Relaxed structures from a DFT study of Ru at the coincidence interface of Mo(110) with O-terminated α-quartz SiO2(0001)

They can include metastable forms and reference structures, such as a clean host or a free molecule. Learned potentials proposed many of the starting structures, and made any amorphous part.

A periodic cell (Mo100O72RuSi30), relaxed in r2SCAN with the first 35 atoms held:
203
Lattice="-5.4572 7.7176 0 -11.8239 -5.1451 0 0.0711 -0.8247 23.7967" pbc="T T T"
Mo -11.497 -1.322 0.016
Mo -6.066 6.372 0.036
Mo -10.755 -3.882 0.142
Mo -14.227 -1.244 0.085
Mo -3.311 -1.147 0.101
Mo -9.755 1.146 0.109
Mo -10.728 4.047 0.104
Mo -8.928 -1.288 0.152
Mo -15.163 1.236 0.177
Mo -4.249 1.394 0.173
Mo -5.194 3.97 0.153
Si -12.531 -2.792 21.05
Si -7.523 -2.19 21.165
Si -2.848 -1.933 21.163
Si -14.877 1.474 21.179
Si -10.098 1.715 21.177
Si -5.642 1.717 21.191
O -11.284 -2.181 21.86
O -13.486 1.748 22.001
O -7.02 1.66 22.048
O -8.462 -3.113 22.134
O -4.182 -2.129 22.053
O -1.855 1.932 22.136
O -6.837 -1.115 22.19
O -10.925 0.724 22.181
O -9.459 2.805 22.216
O -1.784 -1.354 22.317
O -4.506 1.902 22.337
O -16.039 1.476 22.351
Mo -13.236 3.101 23.634
Mo -7.103 0.399 23.694
Mo -1.542 0.508 23.728
Mo -12.432 0.595 23.664
Mo -7.851 2.904 23.659
Mo -5.852 -2.061 23.792
Mo -11.585 2.62 2.144
Mo -11.581 -5.105 2.211
Mo -9.723 -2.567 2.226
Mo -13.321 0.014 2.23
Mo -10.666 0.045 2.246
Mo -7.888 -0.005 2.249
Mo -5.203 0.038 2.211
Mo -14.247 2.586 2.201
Mo -8.794 2.591 2.159
Mo -6.119 2.618 2.205
Mo -3.338 2.593 2.227
Mo -9.714 5.157 2.216
Mo -7.019 5.181 2.212
Mo -12.467 -2.542 2.258
Mo -7.019 -2.511 2.253
Mo -2.427 0.029 2.284
Mo -4.251 5.175 2.265
Mo -9.74 1.32 4.441
Mo -10.621 3.878 4.439
Mo -7.915 3.882 4.449
Mo -10.629 -3.839 4.473
Mo -14.267 -1.253 4.484
Mo -11.542 -1.279 4.479
Mo -6.078 -1.274 4.45
Mo -3.367 -1.255 4.466
Mo -8.833 -1.245 4.467
Mo -15.182 1.316 4.462
Mo -12.446 1.319 4.465
Mo -7.007 1.311 4.455
Mo -4.27 1.314 4.473
Mo -1.542 1.314 4.467
Mo -13.354 3.882 4.456
Mo -5.185 3.875 4.465
Mo -6.085 6.444 4.477
Mo -11.545 -5.103 6.687
Mo -9.731 -2.554 6.69
Mo -12.453 -2.542 6.701
Mo -7.001 -2.548 6.676
Mo -13.358 0.01 6.686
Mo -10.644 0.027 6.702
Mo -7.908 0.017 6.668
Mo -5.18 0.032 6.682
Mo -2.435 0.027 6.699
Mo -14.276 2.599 6.688
Mo -11.547 2.594 6.691
Mo -8.822 2.604 6.689
Mo -6.089 2.606 6.676
Mo -3.356 2.6 6.696
Mo -9.732 5.166 6.695
Mo -6.997 5.175 6.689
Mo -4.26 5.168 6.695
Mo -10.62 -3.808 8.925
Mo -14.281 -1.275 8.943
Mo -6.095 -1.279 8.919
Mo -3.374 -1.258 8.928
Mo -8.873 -1.249 8.9
Mo -15.18 1.309 8.903
Mo -12.453 1.313 8.882
Mo -9.704 1.305 8.931
Mo -7.013 1.348 8.885
Mo -4.219 1.281 8.893
Mo -13.369 3.872 8.944
Mo -7.926 3.892 8.945
Mo -5.176 3.897 8.946
Mo -6.086 6.462 8.878
Mo -11.549 -1.254 9.021
Mo -1.514 1.327 9.003
Mo -10.623 3.875 8.956
Ru -7.882 -0.014 10.907
Mo -5.181 0.037 10.936
Mo -7.014 5.321 10.943
Mo -11.484 -5.115 11.022
Mo -5.996 2.412 11.029
Mo -11.542 2.466 10.966
Mo -7.124 -2.391 11.119
Mo -13.415 0.074 11.054
Mo -14.243 2.59 11.133
Mo -4.302 5.19 11.123
Mo -9.534 -2.447 11.219
Mo -10.81 0.049 11.233
Mo -2.261 0.078 11.176
Mo -3.532 2.525 11.207
Mo -8.822 2.74 11.29
Mo -9.78 4.944 11.275
O -10.197 -4.105 12.5
O -14.702 -0.969 12.494
O -4.11 -0.839 12.49
O -8.939 0.86 12.536
O -12.735 2.728 12.706
O -7.186 2.845 12.705
O -5.81 5.072 12.676
O -5.912 -2.793 12.801
O -0.629 0.121 12.837
O -2.965 1.371 12.835
O -10.129 -1.337 12.855
O -12.437 -0.015 12.866
Si -13.582 -0.773 13.723
Si -9.264 -0.24 13.707
Si -3.681 0.191 13.695
Si -11.965 3.72 13.735
Si -6.462 3.961 13.652
Si -11.158 -4.699 13.752
O -13.047 -2.163 14.294
O -15.739 1.78 14.288
O -7.978 -0.88 14.454
O -10.772 2.974 14.541
O -5.289 3.234 14.488
O -4.931 0.66 14.597
O -2.636 -0.54 14.672
O -7.51 4.605 14.687
O -7.58 -3.44 14.813
O -10.174 0.432 14.854
O -14.197 -0.067 15.029
O -11.485 -3.916 15.128
Si -5.388 1.947 15.456
Si -7.8 -2.037 15.582
Si -15.214 1.036 15.615
Si -10.523 1.799 15.629
Si -8.057 5.836 15.561
Si -12.501 -2.779 15.674
O -4.073 -2.297 16.041
O -6.887 1.717 15.981
O -4.654 5.53 16.382
O -9.117 -2.136 16.48
O -6.554 -1.742 16.547
O -11.85 1.548 16.485
O -11.685 -1.745 16.609
O -1.889 1.819 16.591
O -9.335 2.189 16.646
O -14.411 1.953 16.68
O -4.464 2.241 16.724
O -7.147 6.162 16.845
Si -5.119 -1.979 17.22
Si -7.87 1.899 17.246
Si -10.339 -1.896 17.493
Si -13.036 1.819 17.529
Si -3.096 2.326 17.549
Si -5.687 6.058 17.51
O -4.706 -0.611 17.961
O -11.554 -5.385 18.05
O -14.731 -1.309 18.076
O -7.8 0.549 18.138
O -7.453 3.152 18.174
O -12.78 3.197 18.341
O -10.547 4.512 18.273
O -10.123 -0.556 18.373
O -10.413 -3.132 18.51
O -13.087 0.61 18.595
O -3.242 1.381 18.842
O -5.778 5.075 18.774
Si -10.948 -4.461 19.216
Si -8.786 -0.167 19.207
Si -13.915 -0.591 19.275
Si -4.084 0.079 19.271
Si -11.525 3.67 19.251
Si -6.684 3.897 19.38
O -8.204 -1.512 19.869
O -10.858 2.366 19.912
O -12.975 -1.692 19.955
O -3.008 -0.872 19.982
O -15.189 2.576 20.039
O -5.655 2.942 20.153
O -12.134 -4.144 20.257
O -5.291 0.412 20.299
O -14.865 0.033 20.431
O -8.983 0.83 20.439
O -6.408 -3.132 20.513
O -7.748 4.438 20.471

A periodic cell (Mo100O72RuSi30), relaxed in r2SCAN with the first 35 atoms held:
203
Lattice="-5.4572 7.7176 0 -11.8239 -5.1451 0 0.0711 -0.8247 23.7967" pbc="T T T"
Mo -11.497 -1.322 0.016
Mo -6.066 6.372 0.036
Mo -10.755 -3.882 0.142
Mo -14.227 -1.244 0.085
Mo -3.311 -1.147 0.101
Mo -9.755 1.146 0.109
Mo -10.728 4.047 0.104
Mo -8.928 -1.288 0.152
Mo -15.163 1.236 0.177
Mo -4.249 1.394 0.173
Mo -5.194 3.97 0.153
Si -12.531 -2.792 21.05
Si -7.523 -2.19 21.165
Si -2.848 -1.933 21.163
Si -14.877 1.474 21.179
Si -10.098 1.715 21.177
Si -5.642 1.717 21.191
O -11.284 -2.181 21.86
O -13.486 1.748 22.001
O -7.02 1.66 22.048
O -8.462 -3.113 22.134
O -4.182 -2.129 22.053
O -1.855 1.932 22.136
O -6.837 -1.115 22.19
O -10.925 0.724 22.181
O -9.459 2.805 22.216
O -1.784 -1.354 22.317
O -4.506 1.902 22.337
O -16.039 1.476 22.351
Mo -13.236 3.101 23.634
Mo -7.103 0.399 23.694
Mo -1.542 0.508 23.728
Mo -12.432 0.595 23.664
Mo -7.851 2.904 23.659
Mo -5.852 -2.061 23.792
Mo -11.585 2.62 2.143
Mo -11.581 -5.104 2.211
Mo -9.722 -2.565 2.228
Mo -13.322 0.015 2.232
Mo -10.665 0.047 2.245
Mo -7.888 -0.004 2.249
Mo -5.201 0.038 2.211
Mo -14.247 2.586 2.202
Mo -8.793 2.593 2.158
Mo -6.119 2.618 2.206
Mo -3.338 2.594 2.227
Mo -9.714 5.158 2.216
Mo -7.017 5.183 2.212
Mo -12.468 -2.54 2.257
Mo -7.019 -2.51 2.252
Mo -2.426 0.03 2.284
Mo -4.252 5.176 2.264
Mo -9.74 1.32 4.439
Mo -10.62 3.881 4.436
Mo -7.913 3.884 4.448
Mo -10.63 -3.837 4.475
Mo -14.267 -1.251 4.482
Mo -11.543 -1.278 4.483
Mo -6.078 -1.272 4.452
Mo -3.365 -1.252 4.466
Mo -8.835 -1.243 4.464
Mo -15.182 1.321 4.462
Mo -12.444 1.319 4.465
Mo -7.003 1.313 4.454
Mo -4.271 1.314 4.474
Mo -1.544 1.317 4.469
Mo -13.352 3.886 4.457
Mo -5.182 3.875 4.467
Mo -6.085 6.449 4.479
Mo -11.546 -5.093 6.689
Mo -7.001 -2.55 6.669
Mo -12.45 -2.539 6.702
Mo -9.723 -2.548 6.701
Mo -13.361 0.013 6.686
Mo -10.641 0.027 6.701
Mo -7.907 0.018 6.669
Mo -5.176 0.036 6.685
Mo -2.441 0.034 6.705
Mo -14.276 2.6 6.687
Mo -11.547 2.598 6.689
Mo -8.819 2.609 6.679
Mo -6.092 2.608 6.682
Mo -3.36 2.599 6.7
Mo -9.724 5.162 6.69
Mo -6.996 5.181 6.686
Mo -4.258 5.175 6.691
Mo -10.615 -3.807 8.932
Mo -14.287 -1.277 8.946
Mo -6.066 -1.285 8.906
Mo -3.366 -1.257 8.93
Mo -8.855 -1.229 8.925
Mo -15.181 1.322 8.903
Mo -12.455 1.311 8.88
Mo -9.708 1.313 8.92
Mo -7.032 1.332 8.878
Mo -4.232 1.299 8.922
Mo -13.366 3.882 8.948
Mo -10.62 3.868 8.939
Mo -5.18 3.935 8.928
Mo -6.087 6.467 8.874
Mo -11.558 -1.257 9.021
Mo -1.522 1.328 9.019
Mo -7.923 3.892 8.952
Mo -5.205 0.001 10.939
Mo -11.534 2.464 10.948
Mo -6.998 5.325 10.941
Mo -11.488 -5.121 11.026
Mo -7.842 0.039 10.96
Mo -13.416 0.073 11.043
Ru -5.943 2.449 10.979
Mo -7.112 -2.401 11.097
Mo -14.236 2.586 11.139
Mo -4.317 5.181 11.117
Mo -9.554 -2.474 11.231
Mo -10.811 -0.002 11.213
Mo -2.265 0.094 11.185
Mo -3.528 2.521 11.203
Mo -8.78 2.795 11.29
Mo -9.785 4.953 11.269
O -10.198 -4.118 12.51
O -14.699 -0.976 12.487
O -4.119 -0.856 12.492
O -8.891 0.829 12.573
O -12.724 2.712 12.701
O -7.189 2.875 12.665
O -5.803 5.106 12.688
O -5.901 -2.806 12.801
O -0.645 0.145 12.834
O -3.007 1.37 12.837
O -10.146 -1.353 12.869
O -12.435 -0.019 12.855
Si -6.449 3.961 13.629
Si -13.579 -0.773 13.717
Si -9.28 -0.266 13.732
Si -3.698 0.173 13.699
Si -11.953 3.705 13.729
Si -11.172 -4.703 13.757
O -13.049 -2.163 14.293
O -15.762 1.771 14.292
O -7.992 -0.908 14.47
O -10.759 2.957 14.534
O -5.284 3.213 14.459
O -4.943 0.636 14.61
O -2.639 -0.554 14.662
O -7.495 4.592 14.681
O -7.567 -3.465 14.814
O -10.187 0.413 14.874
O -14.194 -0.06 15.019
O -11.492 -3.919 15.132
Si -5.393 1.942 15.446
Si -7.797 -2.068 15.591
Si -15.217 1.032 15.614
Si -10.525 1.791 15.635
Si -8.049 5.821 15.553
Si -12.504 -2.777 15.674
O -4.064 -2.311 16.041
O -6.892 1.722 15.975
O -4.647 5.518 16.39
O -9.114 -2.175 16.49
O -6.55 -1.762 16.549
O -11.856 1.557 16.486
O -11.681 -1.746 16.607
O -1.894 1.822 16.59
O -14.416 1.954 16.677
O -9.337 2.179 16.653
O -4.468 2.247 16.712
O -7.14 6.158 16.835
Si -5.112 -1.993 17.218
Si -7.867 1.898 17.245
Si -10.337 -1.904 17.494
Si -13.043 1.821 17.53
Si -3.104 2.327 17.544
Si -5.685 6.055 17.51
O -11.554 -5.386 18.048
O -4.706 -0.624 17.962
O -14.736 -1.311 18.079
O -7.789 0.548 18.139
O -7.452 3.153 18.172
O -12.786 3.198 18.345
O -10.542 4.498 18.272
O -10.112 -0.555 18.36
O -10.427 -3.126 18.524
O -13.093 0.609 18.592
O -3.252 1.377 18.834
O -5.782 5.078 18.779
Si -10.954 -4.464 19.22
Si -8.782 -0.166 19.204
Si -13.918 -0.593 19.275
Si -4.088 0.075 19.269
Si -11.527 3.667 19.252
Si -6.686 3.897 19.381
O -8.207 -1.511 19.871
O -10.867 2.362 19.916
O -12.976 -1.694 19.954
O -3.008 -0.87 19.983
O -15.191 2.574 20.039
O -5.655 2.942 20.154
O -12.14 -4.149 20.262
O -5.293 0.411 20.298
O -14.865 0.032 20.433
O -8.984 0.833 20.433
O -6.406 -3.129 20.51
O -7.75 4.437 20.472

A periodic cell (Mo100O72RuSi30), relaxed in r2SCAN with the first 35 atoms held:
203
Lattice="-5.4572 7.7176 0 -11.8239 -5.1451 0 0.0711 -0.8247 23.7967" pbc="T T T"
Mo -11.497 -1.322 0.016
Mo -6.066 6.372 0.036
Mo -10.755 -3.882 0.142
Mo -14.227 -1.244 0.085
Mo -3.311 -1.147 0.101
Mo -9.755 1.146 0.109
Mo -10.728 4.047 0.104
Mo -8.928 -1.288 0.152
Mo -15.163 1.236 0.177
Mo -4.249 1.394 0.173
Mo -5.194 3.97 0.153
Si -12.531 -2.792 21.05
Si -7.523 -2.19 21.165
Si -2.848 -1.933 21.163
Si -14.877 1.474 21.179
Si -10.098 1.715 21.177
Si -5.642 1.717 21.191
O -11.284 -2.181 21.86
O -13.486 1.748 22.001
O -7.02 1.66 22.048
O -8.462 -3.113 22.134
O -4.182 -2.129 22.053
O -1.855 1.932 22.136
O -6.837 -1.115 22.19
O -10.925 0.724 22.181
O -9.459 2.805 22.216
O -1.784 -1.354 22.317
O -4.506 1.902 22.337
O -16.039 1.476 22.351
Mo -13.236 3.101 23.634
Mo -7.103 0.399 23.694
Mo -1.542 0.508 23.728
Mo -12.432 0.595 23.664
Mo -7.851 2.904 23.659
Mo -5.852 -2.061 23.792
Mo -11.586 2.622 2.143
Mo -11.579 -5.106 2.209
Mo -9.724 -2.566 2.226
Mo -13.322 0.015 2.231
Mo -10.666 0.044 2.246
Mo -7.889 -0.004 2.247
Mo -5.202 0.037 2.208
Mo -14.247 2.586 2.202
Mo -8.795 2.592 2.159
Mo -6.119 2.616 2.204
Mo -3.339 2.594 2.224
Mo -9.714 5.158 2.215
Mo -7.018 5.182 2.212
Mo -12.468 -2.542 2.256
Mo -7.02 -2.511 2.252
Mo -2.426 0.029 2.284
Mo -4.251 5.175 2.265
Mo -6.079 -1.272 4.45
Mo -9.739 1.323 4.434
Mo -10.622 3.878 4.436
Mo -7.913 3.883 4.445
Mo -10.631 -3.836 4.476
Mo -14.266 -1.254 4.485
Mo -11.543 -1.278 4.484
Mo -3.367 -1.255 4.462
Mo -8.837 -1.243 4.468
Mo -15.178 1.316 4.466
Mo -12.445 1.316 4.468
Mo -7.007 1.312 4.45
Mo -4.272 1.313 4.471
Mo -1.545 1.312 4.459
Mo -13.357 3.886 4.457
Mo -5.183 3.875 4.464
Mo -6.084 6.446 4.476
Mo -11.543 -5.094 6.689
Mo -12.459 -2.548 6.688
Mo -9.732 -2.543 6.706
Mo -7 -2.549 6.673
Mo -13.354 0.005 6.697
Mo -10.647 0.021 6.704
Mo -7.912 0.018 6.672
Mo -5.179 0.033 6.678
Mo -2.435 0.031 6.695
Mo -14.28 2.601 6.689
Mo -11.55 2.597 6.689
Mo -8.822 2.602 6.68
Mo -6.091 2.606 6.679
Mo -3.355 2.601 6.697
Mo -9.725 5.163 6.681
Mo -6.997 5.175 6.683
Mo -4.263 5.171 6.693
Mo -10.617 -3.798 8.928
Mo -14.297 -1.271 8.929
Mo -6.065 -1.287 8.899
Mo -3.363 -1.253 8.91
Mo -8.847 -1.241 8.909
Mo -15.18 1.306 8.9
Mo -12.462 1.321 8.875
Mo -9.725 1.298 8.917
Mo -7.018 1.331 8.893
Mo -4.215 1.284 8.896
Mo -13.377 3.879 8.946
Mo -10.623 3.87 8.939
Mo -7.929 3.892 8.943
Mo -5.178 3.899 8.934
Mo -6.084 6.471 8.869
Ru -11.554 -1.246 9.015
Mo -1.505 1.359 9.005
Mo -7.887 -0.008 10.945
Mo -5.199 0.033 10.941
Mo -11.532 2.436 10.939
Mo -7.007 5.328 10.931
Mo -11.48 -5.114 11.014
Mo -13.41 0.055 11.025
Mo -5.975 2.434 11.04
Mo -7.121 -2.404 11.095
Mo -14.234 2.585 11.137
Mo -4.29 5.199 11.117
Mo -9.573 -2.487 11.208
Mo -10.81 -0.02 11.219
Mo -2.256 0.085 11.161
Mo -3.526 2.544 11.198
Mo -8.792 2.774 11.256
Mo -9.779 4.961 11.26
O -10.197 -4.125 12.507
O -14.701 -0.959 12.494
O -4.11 -0.843 12.49
O -8.968 0.805 12.547
O -12.719 2.702 12.693
O -7.195 2.841 12.714
O -5.808 5.061 12.659
O -5.896 -2.813 12.787
O -12.427 -0.02 12.843
O -0.636 0.114 12.827
O -2.964 1.372 12.817
O -10.17 -1.381 12.869
Si -6.466 3.964 13.649
Si -13.573 -0.763 13.714
Si -9.312 -0.286 13.728
Si -3.682 0.196 13.684
Si -11.948 3.7 13.717
Si -11.171 -4.712 13.751
O -13.051 -2.155 14.292
O -15.763 1.764 14.293
O -8.009 -0.91 14.456
O -10.756 2.949 14.523
O -5.293 3.246 14.492
O -4.934 0.671 14.581
O -2.64 -0.524 14.674
O -7.512 4.623 14.673
O -7.56 -3.463 14.802
O -10.207 0.4 14.875
O -14.175 -0.045 15.021
O -11.496 -3.921 15.121
Si -5.387 1.952 15.45
Si -7.799 -2.068 15.578
Si -15.211 1.035 15.617
Si -10.527 1.788 15.63
Si -8.055 5.847 15.557
Si -12.502 -2.776 15.668
O -4.066 -2.294 16.044
O -6.884 1.716 15.978
O -4.639 5.518 16.395
O -9.11 -2.183 16.484
O -6.552 -1.749 16.533
O -11.854 1.571 16.492
O -11.674 -1.749 16.6
O -1.886 1.822 16.591
O -9.331 2.172 16.64
O -14.415 1.963 16.679
O -4.46 2.238 16.718
O -7.135 6.167 16.834
Si -5.12 -1.984 17.216
Si -7.865 1.895 17.244
Si -10.333 -1.907 17.489
Si -13.045 1.827 17.533
Si -3.096 2.323 17.547
Si -5.681 6.056 17.511
O -4.716 -0.618 17.965
O -11.55 -5.387 18.05
O -14.734 -1.313 18.08
O -7.787 0.548 18.141
O -7.457 3.153 18.17
O -10.553 4.502 18.264
O -10.108 -0.558 18.354
O -12.793 3.199 18.355
O -10.424 -3.126 18.522
O -13.092 0.609 18.589
O -3.245 1.374 18.837
O -5.784 5.076 18.776
Si -10.952 -4.463 19.22
Si -8.781 -0.168 19.203
Si -13.916 -0.592 19.275
Si -4.088 0.075 19.271
Si -11.529 3.67 19.253
Si -6.688 3.895 19.379
O -8.206 -1.513 19.869
O -10.863 2.366 19.915
O -12.974 -1.691 19.956
O -3.009 -0.875 19.98
O -15.19 2.577 20.041
O -5.658 2.939 20.15
O -12.139 -4.147 20.26
O -5.29 0.411 20.302
O -14.865 0.034 20.431
O -8.987 0.83 20.433
O -6.403 -3.126 20.512
O -7.75 4.436 20.472

A periodic cell (Mo100O72RuSi30), relaxed in r2SCAN with the first 35 atoms held:
203
Lattice="-5.4572 7.7176 0 -11.8239 -5.1451 0 0.0711 -0.8247 23.7967" pbc="T T T"
Mo -11.497 -1.322 0.016
Mo -6.066 6.372 0.036
Mo -10.755 -3.882 0.142
Mo -14.227 -1.244 0.085
Mo -3.311 -1.147 0.101
Mo -9.755 1.146 0.109
Mo -10.728 4.047 0.104
Mo -8.928 -1.288 0.152
Mo -15.163 1.236 0.177
Mo -4.249 1.394 0.173
Mo -5.194 3.97 0.153
Si -12.531 -2.792 21.05
Si -7.523 -2.19 21.165
Si -2.848 -1.933 21.163
Si -14.877 1.474 21.179
Si -10.098 1.715 21.177
Si -5.642 1.717 21.191
O -11.284 -2.181 21.86
O -13.486 1.748 22.001
O -7.02 1.66 22.048
O -8.462 -3.113 22.134
O -4.182 -2.129 22.053
O -1.855 1.932 22.136
O -6.837 -1.115 22.19
O -10.925 0.724 22.181
O -9.459 2.805 22.216
O -1.784 -1.354 22.317
O -4.506 1.902 22.337
O -16.039 1.476 22.351
Mo -13.236 3.101 23.634
Mo -7.103 0.399 23.694
Mo -1.542 0.508 23.728
Mo -12.432 0.595 23.664
Mo -7.851 2.904 23.659
Mo -5.852 -2.061 23.792
Mo -11.594 2.616 2.144
Mo -11.589 -5.106 2.212
Mo -9.733 -2.567 2.229
Mo -13.33 0.012 2.234
Mo -10.673 0.046 2.243
Mo -7.9 -0.007 2.248
Mo -5.211 0.036 2.206
Mo -14.256 2.585 2.2
Mo -8.8 2.592 2.155
Mo -6.128 2.616 2.204
Mo -3.347 2.593 2.225
Mo -9.722 5.156 2.214
Mo -7.024 5.181 2.211
Mo -12.475 -2.543 2.256
Mo -7.028 -2.514 2.252
Mo -2.434 0.027 2.282
Mo -4.26 5.176 2.265
Mo -6.098 -1.276 4.445
Mo -9.757 1.316 4.443
Mo -7.022 1.313 4.446
Mo -10.636 3.876 4.438
Mo -7.928 3.876 4.445
Mo -10.643 -3.841 4.473
Mo -11.557 -1.282 4.485
Mo -3.381 -1.259 4.457
Mo -14.286 -1.25 4.483
Mo -8.848 -1.246 4.464
Mo -15.198 1.315 4.465
Mo -12.464 1.316 4.465
Mo -4.288 1.311 4.47
Mo -1.559 1.312 4.465
Mo -13.372 3.879 4.456
Mo -5.199 3.875 4.463
Mo -6.1 6.442 4.478
Mo -11.567 -5.105 6.691
Mo -9.748 -2.561 6.707
Mo -7.026 -2.563 6.668
Mo -12.471 -2.54 6.689
Mo -13.388 0.011 6.691
Mo -10.667 0.025 6.699
Mo -7.933 0.011 6.669
Mo -5.209 0.027 6.666
Mo -2.456 0.027 6.694
Mo -14.305 2.591 6.698
Mo -11.576 2.588 6.689
Mo -8.839 2.595 6.681
Mo -6.118 2.603 6.678
Mo -3.386 2.599 6.694
Mo -9.755 5.147 6.666
Mo -7.019 5.171 6.693
Mo -4.294 5.168 6.708
Mo -14.314 -1.274 8.945
Mo -6.111 -1.3 8.889
Mo -3.445 -1.31 8.877
Mo -8.884 -1.236 8.904
Mo -15.225 1.313 8.919
Mo -12.484 1.298 8.894
Mo -9.745 1.304 8.923
Mo -7.029 1.33 8.899
Mo -4.266 1.286 8.864
Mo -1.519 1.374 8.933
Mo -10.659 3.848 8.942
Mo -6.119 6.465 8.897
Mo -10.661 -3.819 8.965
Mo -11.584 -1.265 9.035
Mo -13.405 3.857 8.954
Mo -7.949 3.897 8.964
Mo -5.2 3.899 8.964
Ru -2.406 0.041 10.78
Mo -7.882 -0.012 10.97
Mo -5.286 -0.002 10.986
Mo -11.566 2.449 10.959
Mo -7.058 5.31 10.998
Mo -11.546 -5.161 11.139
Mo -7.144 -2.425 11.076
Mo -13.459 0.058 11.066
Mo -5.973 2.416 11.054
Mo -9.595 -2.491 11.231
Mo -10.833 -0.039 11.219
Mo -3.511 2.482 11.221
Mo -14.285 2.56 11.163
Mo -9.775 4.987 11.239
Mo -4.339 5.211 11.155
Mo -8.828 2.741 11.254
O -14.717 -0.997 12.521
O -10.085 -4.054 12.554
O -4.317 -0.906 12.55
O -8.949 0.805 12.563
O -5.943 -2.887 12.745
O -2.912 1.27 12.738
O -12.763 2.657 12.715
O -7.214 2.806 12.709
O -5.851 5.009 12.685
O -10.182 -1.371 12.876
O -12.451 -0.05 12.859
O -0.435 0.059 12.987
Si -3.623 0.112 13.623
Si -13.572 -0.828 13.735
Si -9.311 -0.286 13.734
Si -11.985 3.664 13.726
Si -6.471 3.887 13.678
Si -10.977 -4.669 13.843
O -13.012 -2.221 14.286
O -15.504 1.843 14.35
O -5.254 3.168 14.446
O -8.008 -0.919 14.455
O -2.562 -0.679 14.538
O -10.777 2.933 14.527
O -4.766 0.633 14.649
O -7.572 -3.47 14.817
O -7.484 4.487 14.768
O -10.209 0.393 14.881
O -14.162 -0.149 15.073
O -11.354 -3.879 15.204
Si -5.299 1.91 15.458
Si -8.028 5.788 15.541
Si -7.791 -2.065 15.589
Si -10.496 1.786 15.637
Si -12.449 -2.785 15.686
Si -15.132 0.997 15.661
O -4.054 -2.293 16.037
O -6.793 1.649 15.995
O -4.644 5.547 16.348
O -9.096 -2.161 16.506
O -6.535 -1.746 16.531
O -11.67 -1.711 16.613
O -11.786 1.573 16.555
O -1.835 1.805 16.607
O -9.255 2.176 16.586
O -4.407 2.299 16.724
O -14.359 1.875 16.772
O -7.132 6.178 16.821
Si -5.098 -1.963 17.21
Si -7.807 1.879 17.227
Si -10.328 -1.89 17.5
Si -5.674 6.065 17.488
Si -12.976 1.814 17.598
Si -3.043 2.343 17.551
O -4.687 -0.59 17.947
O -11.541 -5.385 18.046
O -14.665 -1.283 18.061
O -7.775 0.547 18.149
O -7.415 3.143 18.152
O -10.529 4.537 18.278
O -10.103 -0.545 18.369
O -12.765 3.218 18.374
O -10.428 -3.118 18.524
O -13.003 0.62 18.68
O -3.224 1.401 18.846
O -5.762 5.074 18.75
Si -10.949 -4.46 19.218
Si -8.771 -0.163 19.21
Si -13.885 -0.578 19.29
Si -4.071 0.096 19.265
Si -11.499 3.696 19.263
Si -6.67 3.902 19.366
O -8.197 -1.516 19.866
O -10.83 2.384 19.908
O -12.969 -1.696 19.964
O -3.009 -0.859 19.991
O -15.188 2.579 20.042
O -5.652 2.954 20.166
O -12.136 -4.148 20.261
O -5.287 0.423 20.286
O -14.864 0.034 20.429
O -8.982 0.822 20.448
O -7.746 4.45 20.447
O -6.387 -3.12 20.532
